Relaxed surfaces of NbCuS3 (Pnma)

Miller indices refer to the conventional cell with roughly a = 9.7 Å, b = 3.5 Å, c = 11.9 Å. A slab's termination, or an adsorbate's site, needn't be the most stable one. Unless it was free, the lattice is the bulk crystal's, which may come from another functional.

A (001) slab (4 Cu, 4 Nb and 12 S atoms), relaxed in r2SCAN:
20
Lattice="3.5123 0 0 0 9.545 0 0 0 24.3511" pbc="T T F"
S 2.634 8.698 7.319
S 2.634 2.408 7.411
Nb 0.878 0.778 7.97
S 0.878 5.537 8.265
Cu 2.634 6.92 8.718
Cu 2.634 2.155 9.673
S 0.878 0.788 10.216
Nb 0.878 5.744 10.538
S 2.634 7.377 10.932
S 2.634 3.972 11.006
S 0.878 5.573 13.345
S 0.878 2.168 13.419
Nb 2.634 3.801 13.813
S 2.634 8.757 14.135
Cu 0.878 7.39 14.678
Cu 0.878 2.625 15.633
S 2.634 4.008 16.086
Nb 2.634 8.767 16.382
S 0.878 7.137 16.94
S 0.878 0.847 17.032

A (103) slab (12 Cu, 12 Nb and 36 S atoms), relaxed in r2SCAN:
60
Lattice="3.5123 0 0 0 31.0175 0 0 0 30.1102" pbc="T T F"
S 2.634 0.732 7.584
Cu 0.878 30.446 7.683
S 0.878 3.943 7.918
Nb 2.634 5.235 9.061
S 0.878 6.982 9.08
S 0.878 28.943 9.333
Nb 2.634 30.599 9.685
Cu 0.878 3.297 10.103
S 0.878 1.116 10.672
Cu 0.878 8.106 11.045
S 2.634 4.356 11.129
S 2.634 9.558 11.142
S 0.878 12.799 11.522
S 0.878 26.495 11.81
S 2.634 29.78 12.243
Nb 2.634 14.096 12.66
S 0.878 15.844 12.677
Cu 2.634 27.572 12.774
S 0.878 6.854 12.927
Nb 2.634 8.517 13.174
Nb 0.878 0.25 13.335
S 2.634 1.916 13.579
S 2.634 24.037 13.642
Cu 0.878 12.171 13.709
Nb 0.878 25.753 14.012
S 0.878 9.988 14.266
Cu 0.878 16.956 14.647
S 2.634 13.229 14.733
S 2.634 18.409 14.747
S 2.634 27.172 14.998
S 0.878 21.469 15.112
S 0.878 4.395 15.378
S 0.878 30.232 15.363
Cu 2.634 0.667 15.463
S 2.634 7.636 15.845
Nb 2.634 22.888 16.098
Cu 2.634 5.453 16.401
S 0.878 15.707 16.531
S 0.878 24.604 16.468
Nb 2.634 17.373 16.776
Nb 0.878 9.107 16.936
S 2.634 10.77 17.184
Cu 0.878 21.069 17.336
S 2.634 1.78 17.433
Nb 0.878 3.528 17.451
S 0.878 18.861 17.867
S 2.634 22.146 18.3
S 2.634 4.824 18.588
S 0.878 8.066 18.968
S 0.878 13.267 18.981
Cu 2.634 9.518 19.065
S 2.634 16.507 19.438
Cu 2.634 14.327 20.007
Nb 0.878 18.042 20.425
S 2.634 19.698 20.777
S 2.634 10.641 21.031
Nb 0.878 12.388 21.049
S 2.634 13.68 22.192
Cu 2.634 18.195 22.428
S 0.878 16.892 22.526

A (102) slab (12 Cu, 12 Nb and 36 S atoms), relaxed in r2SCAN:
60
Lattice="3.5123 0 0 0 22.5068 0 0 0 33.0056" pbc="T T F"
Cu 0.878 0.085 7.634
S 2.634 1.386 7.753
S 0.878 4.502 8.626
S 0.878 20.835 9.012
Nb 2.634 22.409 9.634
Nb 2.634 5.581 9.977
S 0.878 7.29 10.304
Cu 0.878 3.493 10.668
S 0.878 1.249 10.86
S 0.878 17.984 11.069
S 2.634 4.357 11.861
S 2.634 21.181 12.018
Cu 2.634 18.912 12.186
Cu 0.878 8.033 12.442
S 2.634 15.239 12.578
S 2.634 9.448 12.763
Nb 0.878 16.924 13.114
Nb 0.878 22.478 13.345
S 0.878 12.433 13.566
S 2.634 1.567 13.871
S 0.878 6.497 14.103
S 2.634 18.153 14.313
Nb 2.634 8.104 14.612
Nb 2.634 13.625 14.756
S 0.878 21.104 15.159
S 0.878 15.345 15.405
Cu 2.634 0.011 15.507
Cu 0.878 11.663 15.699
S 0.878 9.396 15.909
S 0.878 3.603 16.192
S 2.634 12.589 16.814
S 2.634 6.796 17.096
Cu 2.634 4.529 17.307
Cu 0.878 16.181 17.499
S 2.634 0.847 17.601
S 2.634 17.595 17.847
Nb 0.878 2.567 18.249
Nb 0.878 8.088 18.394
S 0.878 20.546 18.692
S 2.634 9.694 18.903
S 0.878 14.624 19.134
S 2.634 3.759 19.439
Nb 2.634 16.221 19.661
Nb 2.634 21.774 19.891
S 0.878 6.743 20.243
S 0.878 0.953 20.428
Cu 2.634 8.159 20.563
Cu 0.878 19.786 20.82
S 0.878 17.518 20.987
S 0.878 11.835 21.144
S 2.634 20.715 21.936
S 2.634 14.942 22.146
Cu 2.634 12.699 22.337
S 2.634 8.901 22.702
Nb 0.878 10.611 23.029
Nb 0.878 16.289 23.372
S 2.634 17.864 23.993
S 2.634 11.69 24.38
S 0.878 14.806 25.252
Cu 2.634 16.107 25.372
